Relaxed structures from a DFT study of interstitial N at the Σ5 (310)[001] symmetric tilt grain boundary in CsCl-type RuAl

They can include metastable forms and reference structures, such as a clean host or a free molecule. Learned potentials proposed many of the starting structures, and made any amorphous part.

A periodic cell (Al78NRu78), relaxed in r2SCAN with the first 24 atoms held:
157
Lattice="8.9491 0 0 0 9.4332 0 0 0 25.0331" pbc="T T T"
Ru 1.492 8.683 0.612
Ru 4.475 8.683 0.612
Ru 7.458 8.683 0.612
Al 0 4.099 0.861
Al 2.983 4.099 0.861
Al 5.966 4.099 0.861
Ru 1.492 5.923 1.692
Ru 4.475 5.923 1.692
Ru 7.458 5.923 1.692
Al 0 0.98 1.961
Al 2.983 0.98 1.961
Al 5.966 0.98 1.961
Al 0 8.631 23.527
Al 2.983 8.631 23.527
Al 5.966 8.631 23.527
Ru 1.492 3.82 23.87
Ru 4.475 3.82 23.87
Ru 7.458 3.82 23.87
Al 0 1.786 24.472
Al 2.983 1.786 24.472
Al 5.966 1.786 24.472
Ru 0 6.539 24.729
Ru 2.983 6.539 24.729
Ru 5.966 6.539 24.729
Ru 1.492 2.965 2.543
Ru 4.474 2.964 2.54
Ru 7.458 2.964 2.54
Al 0.001 7.758 2.626
Al 2.982 7.758 2.626
Al 5.966 7.758 2.625
Al -0.001 4.82 3.618
Al 2.985 4.82 3.618
Al 5.966 4.821 3.616
Ru 1.492 0.115 3.686
Ru 4.475 0.114 3.684
Ru 7.458 0.114 3.684
Al 0 2.049 4.533
Al 2.985 2.049 4.533
Al 5.967 2.048 4.532
Ru 1.491 6.734 4.479
Ru 4.474 6.736 4.477
Ru 7.458 6.736 4.476
Ru 1.492 3.895 5.484
Ru 4.477 3.895 5.483
Ru 7.457 3.895 5.483
Al 0.002 8.577 5.543
Al 2.983 8.576 5.543
Al 5.967 8.579 5.541
Al 5.967 5.827 6.349
Ru 1.493 1.074 6.427
Ru 4.476 1.072 6.425
Ru 7.459 1.071 6.425
Al 0 5.824 6.357
Al 2.986 5.824 6.357
Al 2.99 2.926 7.381
Al 5.968 2.915 7.391
Al 8.946 2.926 7.381
Ru 1.493 7.657 7.396
Ru 4.48 7.657 7.398
Ru 7.455 7.657 7.398
Ru 1.494 4.873 8.233
Ru 4.488 4.868 8.22
Ru 7.449 4.868 8.22
Al 2.994 0.149 8.289
Al 8.942 0.149 8.289
Al 5.968 0.154 8.296
Ru 1.494 2.031 9.337
Al 5.968 6.649 9.292
Al 3 6.666 9.283
Al 8.937 6.665 9.283
Ru 4.473 2.026 9.365
Ru 7.464 2.025 9.365
Al 3.011 4.002 9.959
Al 5.969 3.987 10.011
Al 8.926 4.001 9.96
Ru 1.494 8.537 10.144
Ru 4.484 8.517 10.173
Ru 7.453 8.516 10.172
Al 0.004 0.821 10.997
Al 2.984 0.823 10.997
Al 5.969 0.838 11.019
Ru 7.458 5.654 11.349
Ru 1.494 5.764 11.283
Ru 4.479 5.653 11.351
Al 0.003 7.731 11.958
Al 2.985 7.731 11.958
Al 5.969 7.707 11.973
Ru 3.135 2.911 12.149
Ru 8.796 2.908 12.148
Ru 5.967 2.927 12.217
N 1.489 3.978 12.292
Ru 1.494 0.563 13.103
Ru 4.484 0.64 13.129
Ru 7.451 0.634 13.13
Al 2.99 5.343 13.385
Al 5.969 5.316 13.385
Al 8.945 5.342 13.384
Ru 1.493 3.417 14.239
Ru 4.492 3.464 14.255
Ru 7.443 3.464 14.255
Al 0.006 8.389 14.499
Al 2.981 8.389 14.498
Al 5.967 8.398 14.501
Al 2.993 1.616 15.141
Al 5.968 1.615 15.147
Al 8.943 1.616 15.141
Ru 1.493 6.407 15.086
Ru 4.477 6.426 15.085
Ru 7.459 6.426 15.087
Al 0.006 4.571 16.151
Al 2.98 4.571 16.151
Al 5.968 4.585 16.159
Ru 1.493 9.281 16.22
Ru 4.474 9.284 16.222
Ru 7.462 9.284 16.222
Ru 1.493 2.673 17.023
Ru 4.481 2.671 17.015
Ru 7.455 2.671 17.015
Al 0.004 7.36 17.078
Al 2.982 7.36 17.078
Al 5.967 7.36 17.077
Ru 1.493 5.514 18.018
Ru 4.473 5.521 18.019
Ru 7.462 5.521 18.019
Al 0.004 0.846 18.077
Al 2.981 0.846 18.077
Al 5.967 0.843 18.079
Al 2.987 3.602 18.899
Al 5.967 3.607 18.899
Al 8.947 3.602 18.899
Ru 1.492 8.358 18.962
Ru 4.475 8.36 18.96
Ru 7.459 8.36 18.96
Ru 1.492 1.781 19.941
Ru 4.474 1.782 19.935
Ru 7.459 1.782 19.935
Al 0 6.517 19.918
Al 2.984 6.517 19.918
Al 5.967 6.516 19.915
Ru 1.492 4.589 20.766
Ru 4.475 4.588 20.767
Ru 7.458 4.588 20.767
Al 0.001 9.296 20.825
Al 2.983 9.296 20.825
Al 5.966 9.297 20.824
Al 0 2.815 21.821
Al 2.984 2.815 21.821
Al 5.967 2.814 21.82
Ru 1.492 7.435 21.877
Ru 4.475 7.435 21.878
Ru 7.458 7.435 21.878
Al 0.001 5.477 22.535
Al 2.982 5.477 22.535
Al 5.966 5.477 22.535
Ru 1.492 0.947 22.704
Ru 4.475 0.947 22.703
Ru 7.458 0.946 22.703

A slab (Al78NRu78, net moment 1 μB), relaxed in r2SCAN with the first 24 atoms held:
157
Lattice="8.9491 0 0 0 9.4332 0 0 0 37.64" pbc="T T F"
Al 0.002 8.624 17.707
Al 2.985 8.624 17.707
Al 5.968 8.624 17.707
Ru 1.493 3.805 18.046
Ru 4.476 3.805 18.046
Ru 7.459 3.805 18.046
Al 0.002 1.776 18.647
Al 2.985 1.776 18.647
Al 5.968 1.776 18.647
Ru 0.002 6.536 18.913
Ru 2.985 6.536 18.913
Ru 5.968 6.536 18.913
Ru 1.493 8.679 19.827
Ru 4.476 8.679 19.827
Ru 7.459 8.679 19.827
Al 0.002 4.094 20.071
Al 2.985 4.094 20.071
Al 5.968 4.094 20.071
Ru 1.493 5.921 20.908
Ru 4.476 5.921 20.908
Ru 7.459 5.921 20.908
Al 0.002 0.979 21.171
Al 2.985 0.979 21.171
Al 5.968 0.979 21.171
N 1.494 2.306 5.838
Ru 3.178 2.778 6.438
Ru 8.76 2.778 6.439
Ru 5.97 2.792 6.518
Ru 1.495 0.956 7.434
Ru 4.502 0.98 7.519
Ru 7.437 0.98 7.52
Al 2.994 5.36 7.6
Al 5.969 5.4 7.613
Al 8.944 5.36 7.6
Ru 1.494 3.536 8.364
Ru 4.505 3.577 8.447
Ru 7.433 3.576 8.447
Al 0.011 8.416 8.419
Al 2.977 8.416 8.419
Al 5.969 8.4 8.436
Ru 1.494 6.485 9.22
Ru 4.468 6.494 9.232
Ru 7.47 6.493 9.233
Al 0.018 1.706 9.416
Al 2.97 1.706 9.415
Al 5.969 1.7 9.455
Al 0.023 4.636 10.325
Al 2.965 4.636 10.325
Ru 1.495 9.279 10.306
Ru 4.475 9.282 10.319
Ru 7.463 9.282 10.318
Al 5.968 4.661 10.358
Ru 1.494 2.726 11.215
Ru 4.472 2.727 11.227
Ru 7.465 2.728 11.227
Al 0.007 7.404 11.209
Al 2.981 7.404 11.209
Al 5.968 7.404 11.212
Al 0.005 0.841 12.194
Al 2.982 0.841 12.194
Al 5.969 0.841 12.2
Ru 1.494 5.558 12.199
Ru 4.469 5.558 12.2
Ru 7.468 5.558 12.2
Al 0.005 3.637 13.097
Al 2.982 3.637 13.098
Al 5.968 3.639 13.096
Ru 1.493 8.379 13.115
Ru 4.476 8.379 13.116
Ru 7.46 8.379 13.116
Ru 1.493 1.783 14.084
Ru 4.476 1.784 14.087
Ru 7.459 1.784 14.087
Al 0.002 6.536 14.094
Al 2.985 6.536 14.094
Al 5.968 6.532 14.089
Ru 1.493 4.601 14.954
Ru 4.476 4.601 14.954
Ru 7.46 4.601 14.954
Al 0.002 9.306 14.992
Al 2.985 9.306 14.992
Al 5.968 9.306 14.993
Al 0.002 2.809 15.984
Al 2.985 2.809 15.984
Al 5.968 2.809 15.985
Ru 1.493 7.44 16.047
Ru 4.476 7.439 16.048
Ru 7.459 7.439 16.048
Al 0.002 5.479 16.721
Al 2.985 5.479 16.721
Al 5.967 5.479 16.72
Ru 1.494 0.942 16.872
Ru 4.476 0.942 16.873
Ru 7.46 0.942 16.873
Ru 1.493 2.96 21.758
Ru 4.476 2.959 21.758
Ru 7.46 2.959 21.758
Al 0.001 7.744 21.859
Al 2.985 7.744 21.859
Al 5.968 7.744 21.859
Al 0.002 4.818 22.831
Al 2.985 4.818 22.831
Al 5.968 4.818 22.831
Ru 1.493 0.104 22.896
Ru 4.476 0.104 22.896
Ru 7.459 0.104 22.896
Ru 1.493 6.716 23.721
Ru 4.476 6.716 23.721
Ru 7.459 6.716 23.721
Al 0.002 2.025 23.753
Al 2.985 2.025 23.753
Al 5.968 2.025 23.753
Ru 1.494 3.871 24.693
Ru 4.477 3.871 24.693
Ru 7.46 3.871 24.693
Al 0.002 8.561 24.754
Al 2.985 8.561 24.754
Al 5.968 8.561 24.753
Al 0.003 5.782 25.607
Al 2.986 5.782 25.607
Al 5.969 5.782 25.607
Ru 1.494 1.042 25.653
Ru 4.477 1.042 25.653
Ru 7.46 1.042 25.653
Al 0.003 2.914 26.589
Al 2.986 2.914 26.589
Al 5.969 2.914 26.589
Ru 1.494 7.639 26.612
Ru 4.477 7.639 26.612
Ru 7.46 7.639 26.612
Al 0.004 0.091 27.541
Al 2.987 0.091 27.541
Al 5.97 0.091 27.541
Ru 1.495 4.809 27.464
Ru 4.478 4.809 27.464
Ru 7.461 4.809 27.464
Ru 1.496 2.013 28.548
Ru 4.479 2.013 28.548
Ru 7.462 2.013 28.548
Al 0.003 6.653 28.464
Al 2.986 6.653 28.464
Al 5.969 6.653 28.464
Al 0.004 3.894 29.334
Al 2.986 3.894 29.334
Al 5.97 3.894 29.334
Ru 1.496 8.554 29.495
Ru 4.479 8.554 29.495
Ru 7.462 8.554 29.496
Al 0.003 0.944 30.169
Al 2.986 0.944 30.169
Al 5.97 0.944 30.169
Ru 1.496 5.667 30.341
Ru 4.479 5.667 30.341
Ru 7.462 5.667 30.341
Al 0.003 7.44 31.14
Al 2.986 7.44 31.14
Al 5.969 7.44 31.14

A slab (Al78NRu78, net moment 2.3 μB), relaxed in r2SCAN with the first 24 atoms held:
157
Lattice="8.9491 0 0 0 9.4332 0 0 0 37.64" pbc="T T F"
Al 0.002 8.624 17.707
Al 2.985 8.624 17.707
Al 5.968 8.624 17.707
Ru 1.493 3.805 18.046
Ru 4.476 3.805 18.046
Ru 7.459 3.805 18.046
Al 0.002 1.776 18.647
Al 2.985 1.776 18.647
Al 5.968 1.776 18.647
Ru 0.002 6.536 18.913
Ru 2.985 6.536 18.913
Ru 5.968 6.536 18.913
Ru 1.493 8.679 19.827
Ru 4.476 8.679 19.827
Ru 7.459 8.679 19.827
Al 0.002 4.094 20.071
Al 2.985 4.094 20.071
Al 5.968 4.094 20.071
Ru 1.493 5.921 20.908
Ru 4.476 5.921 20.908
Ru 7.459 5.921 20.908
Al 0.002 0.979 21.171
Al 2.985 0.979 21.171
Al 5.968 0.979 21.171
N 0.005 0.909 6.123
Ru 3.043 2.718 6.528
Ru 5.91 2.715 6.528
Ru 0.006 2.788 6.452
Ru 1.44 0.861 7.407
Ru 7.519 0.859 7.405
Ru 4.475 0.931 7.498
Al 0.003 5.395 7.585
Al 2.985 5.397 7.623
Al 5.97 5.397 7.623
Ru 1.502 3.576 8.388
Ru 4.478 3.561 8.403
Ru 7.453 3.575 8.386
Al 2.986 8.373 8.425
Al 5.967 8.375 8.424
Al 0.004 8.326 8.476
Ru 1.496 6.465 9.256
Ru 4.478 6.475 9.251
Ru 7.459 6.466 9.255
Al 0.003 1.713 9.41
Al 2.985 1.72 9.446
Al 5.97 1.719 9.444
Al 0.002 4.628 10.34
Ru 1.496 9.29 10.282
Ru 4.478 9.279 10.307
Ru 7.459 9.29 10.281
Al 2.982 4.633 10.355
Al 5.973 4.632 10.354
Ru 1.49 2.725 11.222
Ru 4.477 2.73 11.229
Ru 7.464 2.725 11.222
Al 0.003 7.411 11.218
Al 2.982 7.413 11.213
Al 5.972 7.413 11.213
Al 0.002 0.836 12.183
Al 2.984 0.837 12.189
Al 5.971 0.837 12.189
Ru 1.491 5.559 12.206
Ru 4.477 5.561 12.206
Ru 7.462 5.559 12.207
Al 0.002 3.638 13.098
Al 2.983 3.639 13.098
Al 5.97 3.639 13.098
Ru 1.495 8.382 13.113
Ru 4.477 8.38 13.118
Ru 7.458 8.382 13.113
Ru 1.493 1.783 14.082
Ru 4.476 1.783 14.082
Ru 7.46 1.784 14.082
Al 0.002 6.538 14.095
Al 2.985 6.536 14.095
Al 5.968 6.537 14.095
Ru 1.493 4.601 14.956
Ru 4.476 4.601 14.955
Ru 7.459 4.601 14.956
Al 0.002 9.308 14.991
Al 2.985 9.308 14.992
Al 5.968 9.308 14.992
Al 0.002 2.808 15.983
Al 2.985 2.808 15.982
Al 5.968 2.808 15.982
Ru 1.493 7.441 16.047
Ru 4.476 7.44 16.05
Ru 7.459 7.441 16.047
Al 0.002 5.48 16.721
Al 2.984 5.48 16.721
Al 5.967 5.48 16.721
Ru 1.493 0.942 16.872
Ru 4.476 0.942 16.872
Ru 7.46 0.942 16.872
Ru 1.493 2.96 21.758
Ru 4.476 2.96 21.758
Ru 7.459 2.96 21.758
Al 0.002 7.744 21.859
Al 2.985 7.744 21.859
Al 5.968 7.744 21.859
Al 0.002 4.818 22.831
Al 2.985 4.818 22.831
Al 5.968 4.818 22.831
Ru 1.493 0.104 22.896
Ru 4.476 0.104 22.896
Ru 7.459 0.104 22.896
Ru 1.493 6.716 23.721
Ru 4.476 6.716 23.721
Ru 7.459 6.716 23.721
Al 0.002 2.025 23.753
Al 2.985 2.025 23.753
Al 5.968 2.025 23.753
Ru 1.494 3.871 24.693
Ru 4.477 3.871 24.693
Ru 7.46 3.871 24.693
Al 0.002 8.561 24.753
Al 2.985 8.561 24.753
Al 5.968 8.561 24.754
Al 0.003 5.782 25.607
Al 2.986 5.782 25.607
Al 5.969 5.782 25.607
Ru 1.494 1.042 25.653
Ru 4.477 1.042 25.653
Ru 7.46 1.042 25.653
Al 0.003 2.914 26.589
Al 2.986 2.914 26.589
Al 5.969 2.914 26.589
Ru 1.494 7.639 26.612
Ru 4.477 7.639 26.612
Ru 7.46 7.639 26.612
Al 0.004 0.091 27.541
Al 2.987 0.091 27.541
Al 5.97 0.091 27.541
Ru 1.495 4.809 27.464
Ru 4.478 4.809 27.464
Ru 7.461 4.809 27.464
Ru 1.496 2.013 28.548
Ru 4.479 2.013 28.548
Ru 7.462 2.013 28.548
Al 0.003 6.653 28.464
Al 2.986 6.653 28.464
Al 5.969 6.653 28.464
Al 0.004 3.894 29.334
Al 2.987 3.894 29.334
Al 5.97 3.894 29.334
Ru 1.496 8.554 29.495
Ru 4.479 8.554 29.495
Ru 7.462 8.554 29.495
Al 0.003 0.944 30.169
Al 2.986 0.944 30.169
Al 5.97 0.944 30.169
Ru 1.496 5.667 30.341
Ru 4.479 5.667 30.341
Ru 7.462 5.667 30.341
Al 0.003 7.44 31.14
Al 2.986 7.44 31.14
Al 5.969 7.44 31.14

A slab (Al78NRu78, net moment 4.2 μB), relaxed in r2SCAN with the first 24 atoms held:
157
Lattice="8.9491 0 0 0 9.4332 0 0 0 37.64" pbc="T T F"
Al 0.002 8.624 17.707
Al 2.985 8.624 17.707
Al 5.968 8.624 17.707
Ru 1.493 3.805 18.046
Ru 4.476 3.805 18.046
Ru 7.459 3.805 18.046
Al 0.002 1.776 18.647
Al 2.985 1.776 18.647
Al 5.968 1.776 18.647
Ru 0.002 6.536 18.913
Ru 2.985 6.536 18.913
Ru 5.968 6.536 18.913
Ru 1.493 8.679 19.827
Ru 4.476 8.679 19.827
Ru 7.459 8.679 19.827
Al 0.002 4.094 20.071
Al 2.985 4.094 20.071
Al 5.968 4.094 20.071
Ru 1.493 5.921 20.908
Ru 4.476 5.921 20.908
Ru 7.459 5.921 20.908
Al 0.002 0.979 21.171
Al 2.985 0.979 21.171
Al 5.968 0.979 21.171
Ru 3.038 2.802 6.518
Ru 5.919 2.797 6.519
Ru 0.003 2.882 6.481
N 0.004 0.125 6.795
Ru 1.583 0.92 7.411
Ru 7.375 0.918 7.412
Ru 4.476 0.983 7.497
Al 0.003 5.354 7.538
Al 2.992 5.371 7.592
Al 5.962 5.372 7.593
Ru 1.504 3.535 8.421
Ru 7.45 3.535 8.419
Ru 4.478 3.562 8.449
Al 0.004 8.311 8.384
Al 3.03 8.371 8.431
Al 5.924 8.372 8.43
Ru 1.495 6.459 9.208
Ru 7.46 6.46 9.207
Ru 4.478 6.454 9.258
Al 0.003 1.72 9.448
Al 3.021 1.722 9.486
Al 5.934 1.722 9.486
Ru 1.496 9.29 10.243
Ru 7.46 9.29 10.243
Al 0.002 4.638 10.341
Ru 4.478 9.268 10.327
Al 2.974 4.637 10.36
Al 5.981 4.637 10.36
Ru 1.491 2.724 11.241
Ru 7.463 2.724 11.24
Al 0.003 7.411 11.184
Al 2.97 7.403 11.201
Al 5.985 7.403 11.2
Ru 4.477 2.739 11.265
Al 0.003 0.826 12.173
Al 2.976 0.832 12.194
Al 5.979 0.832 12.193
Ru 1.488 5.561 12.203
Ru 4.477 5.563 12.208
Ru 7.466 5.562 12.203
Al 0.002 3.64 13.108
Al 2.977 3.645 13.114
Al 5.976 3.645 13.114
Ru 1.49 8.378 13.099
Ru 4.477 8.376 13.112
Ru 7.464 8.378 13.099
Ru 1.49 1.779 14.085
Ru 4.477 1.779 14.087
Ru 7.463 1.779 14.085
Al 0.002 6.538 14.095
Al 2.983 6.537 14.094
Al 5.97 6.537 14.094
Ru 1.492 4.603 14.961
Ru 4.476 4.602 14.96
Ru 7.461 4.604 14.961
Al 0.002 9.304 14.987
Al 2.983 9.303 14.987
Al 5.971 9.303 14.988
Al 0.002 2.809 15.985
Al 2.984 2.808 15.983
Al 5.97 2.808 15.983
Ru 1.493 7.443 16.043
Ru 4.476 7.441 16.05
Ru 7.46 7.443 16.044
Al 0.002 5.483 16.723
Al 2.984 5.482 16.722
Al 5.968 5.482 16.722
Ru 1.493 0.941 16.872
Ru 4.477 0.942 16.871
Ru 7.46 0.941 16.872
Ru 1.493 2.96 21.758
Ru 4.476 2.96 21.757
Ru 7.46 2.96 21.758
Al 0.002 7.744 21.86
Al 2.985 7.744 21.859
Al 5.967 7.744 21.859
Al 0.002 4.818 22.831
Al 2.985 4.818 22.831
Al 5.968 4.818 22.831
Ru 1.493 0.104 22.896
Ru 4.476 0.104 22.896
Ru 7.459 0.104 22.896
Ru 1.493 6.716 23.721
Ru 4.476 6.716 23.721
Ru 7.459 6.716 23.721
Al 0.002 2.025 23.753
Al 2.985 2.025 23.753
Al 5.968 2.025 23.753
Ru 1.494 3.871 24.693
Ru 4.477 3.871 24.693
Ru 7.46 3.871 24.693
Al 0.002 8.561 24.753
Al 2.985 8.561 24.753
Al 5.968 8.561 24.753
Al 0.003 5.782 25.607
Al 2.986 5.782 25.607
Al 5.969 5.782 25.607
Ru 1.494 1.042 25.653
Ru 4.477 1.042 25.653
Ru 7.46 1.042 25.653
Al 0.003 2.914 26.589
Al 2.986 2.914 26.589
Al 5.969 2.914 26.589
Ru 1.494 7.639 26.612
Ru 4.477 7.639 26.612
Ru 7.46 7.639 26.612
Al 0.004 0.091 27.541
Al 2.987 0.091 27.541
Al 5.97 0.091 27.541
Ru 1.495 4.809 27.464
Ru 4.478 4.809 27.464
Ru 7.461 4.809 27.464
Ru 1.496 2.013 28.548
Ru 4.479 2.013 28.548
Ru 7.462 2.013 28.548
Al 0.003 6.653 28.464
Al 2.986 6.653 28.464
Al 5.969 6.653 28.464
Al 0.004 3.894 29.334
Al 2.986 3.894 29.334
Al 5.97 3.894 29.334
Ru 1.496 8.554 29.495
Ru 4.479 8.554 29.495
Ru 7.462 8.554 29.495
Al 0.003 0.944 30.169
Al 2.986 0.944 30.169
Al 5.969 0.944 30.169
Ru 1.496 5.667 30.341
Ru 4.479 5.667 30.341
Ru 7.462 5.667 30.341
Al 0.003 7.441 31.14
Al 2.986 7.441 31.14
Al 5.969 7.441 31.14

A slab (Al78NRu78, net moment 4.2 μB), relaxed in r2SCAN with the first 24 atoms held:
157
Lattice="8.9491 0 0 0 9.4332 0 0 0 37.64" pbc="T T F"
Al 0.002 8.624 17.707
Al 2.985 8.624 17.707
Al 5.968 8.624 17.707
Ru 1.493 3.805 18.046
Ru 4.476 3.805 18.046
Ru 7.459 3.805 18.046
Al 0.002 1.776 18.647
Al 2.985 1.776 18.647
Al 5.968 1.776 18.647
Ru 0.002 6.536 18.913
Ru 2.985 6.536 18.913
Ru 5.968 6.536 18.913
Ru 1.493 8.679 19.827
Ru 4.476 8.679 19.827
Ru 7.459 8.679 19.827
Al 0.002 4.094 20.071
Al 2.985 4.094 20.071
Al 5.968 4.094 20.071
Ru 1.493 5.921 20.908
Ru 4.476 5.921 20.908
Ru 7.459 5.921 20.908
Al 0.002 0.979 21.171
Al 2.985 0.979 21.171
Al 5.968 0.979 21.171
Ru 0.004 2.755 6.495
Ru 2.986 2.755 6.495
Ru 5.97 2.755 6.495
Ru 1.495 0.966 7.484
Ru 4.478 0.966 7.483
Ru 7.461 0.966 7.484
Al 0.002 5.384 7.596
Al 2.985 5.384 7.596
Al 5.968 5.384 7.596
Ru 1.494 3.552 8.397
Ru 4.477 3.552 8.397
Ru 7.46 3.552 8.397
Al 0.002 8.408 8.424
Al 2.985 8.408 8.424
Al 5.968 8.408 8.424
Ru 1.494 6.486 9.228
Ru 4.477 6.486 9.228
Ru 7.46 6.486 9.228
Al 0.002 1.702 9.443
Al 2.985 1.702 9.443
Al 5.968 1.702 9.443
Al 0.002 4.645 10.338
Al 2.985 4.645 10.338
Al 5.968 4.645 10.338
Ru 1.494 9.275 10.314
Ru 4.477 9.275 10.314
Ru 7.46 9.275 10.314
Ru 1.493 2.733 11.223
Ru 4.476 2.733 11.223
Ru 7.459 2.733 11.223
Al 0.002 7.401 11.211
Al 2.985 7.401 11.211
Al 5.968 7.401 11.211
Al 0.002 0.842 12.195
Al 2.985 0.842 12.195
Al 5.968 0.842 12.195
Ru 1.493 5.556 12.2
Ru 4.476 5.556 12.2
Ru 7.459 5.556 12.2
Al 0.002 3.638 13.101
Al 2.985 3.638 13.101
Al 5.968 3.638 13.101
Ru 1.493 8.38 13.116
Ru 4.476 8.38 13.116
Ru 7.459 8.38 13.116
Ru 1.493 1.782 14.085
Ru 4.476 1.782 14.085
Ru 7.459 1.782 14.085
Al 0.002 6.535 14.093
Al 2.985 6.535 14.093
Al 5.968 6.535 14.093
Ru 1.493 4.602 14.955
Ru 4.476 4.602 14.955
Ru 7.459 4.602 14.955
Al 0.002 9.305 14.993
Al 2.985 9.305 14.993
Al 5.968 9.305 14.993
Al 0.002 2.809 15.983
Al 2.985 2.809 15.983
Al 5.968 2.809 15.983
Ru 1.493 7.44 16.048
Ru 4.476 7.44 16.049
Ru 7.459 7.44 16.048
Al 0.001 5.479 16.721
Al 2.984 5.479 16.721
Al 5.968 5.479 16.721
Ru 1.493 0.942 16.872
Ru 4.476 0.942 16.872
Ru 7.46 0.942 16.872
Ru 1.493 2.961 21.759
Ru 4.476 2.959 21.754
Ru 7.459 2.961 21.759
Al 0.002 7.742 21.859
Al 2.985 7.742 21.86
Al 5.968 7.742 21.86
Al 0.002 4.818 22.832
Al 2.985 4.818 22.832
Al 5.968 4.818 22.832
Ru 1.492 0.103 22.893
Ru 4.476 0.104 22.896
Ru 7.46 0.103 22.893
Ru 1.492 6.713 23.724
Ru 4.476 6.714 23.723
Ru 7.461 6.713 23.724
Al 0.003 2.028 23.75
Al 2.984 2.027 23.751
Al 5.97 2.027 23.75
Ru 1.495 3.874 24.694
Ru 4.477 3.868 24.689
Ru 7.46 3.873 24.693
Al 2.979 8.563 24.748
Al 5.975 8.564 24.748
Al 0.002 8.561 24.757
Ru 1.493 1.045 25.646
Ru 4.478 1.048 25.647
Ru 7.463 1.046 25.646
Al 0.003 5.778 25.62
Al 2.985 5.769 25.617
Al 5.971 5.768 25.617
Al 0.004 2.917 26.582
Al 2.982 2.923 26.591
Al 5.974 2.923 26.59
Ru 1.496 7.637 26.618
Ru 4.478 7.64 26.586
Ru 7.459 7.636 26.618
Al 0.003 0.073 27.534
Al 2.987 0.09 27.52
Al 5.97 0.091 27.52
Ru 1.49 4.818 27.509
Ru 4.478 4.796 27.477
Ru 7.465 4.817 27.509
Al 3.021 6.66 28.436
Al 5.934 6.659 28.437
Ru 1.499 1.978 28.528
Ru 4.479 2.02 28.549
Ru 7.457 1.979 28.529
Al 0.003 6.676 28.463
Al 0.004 3.833 29.272
Al 2.961 3.879 29.36
Al 5.993 3.88 29.36
Ru 4.478 8.57 29.444
Ru 1.508 8.528 29.536
Ru 7.448 8.527 29.536
Al 0.004 0.956 30.149
Al 2.991 0.948 30.163
Al 5.965 0.947 30.163
Ru 4.477 5.658 30.348
Ru 1.438 5.671 30.43
Ru 7.519 5.67 30.429
Al 3.064 7.467 31.119
Al 5.892 7.466 31.12
Al 0.004 7.653 31.215
N 0.003 5.755 31.653
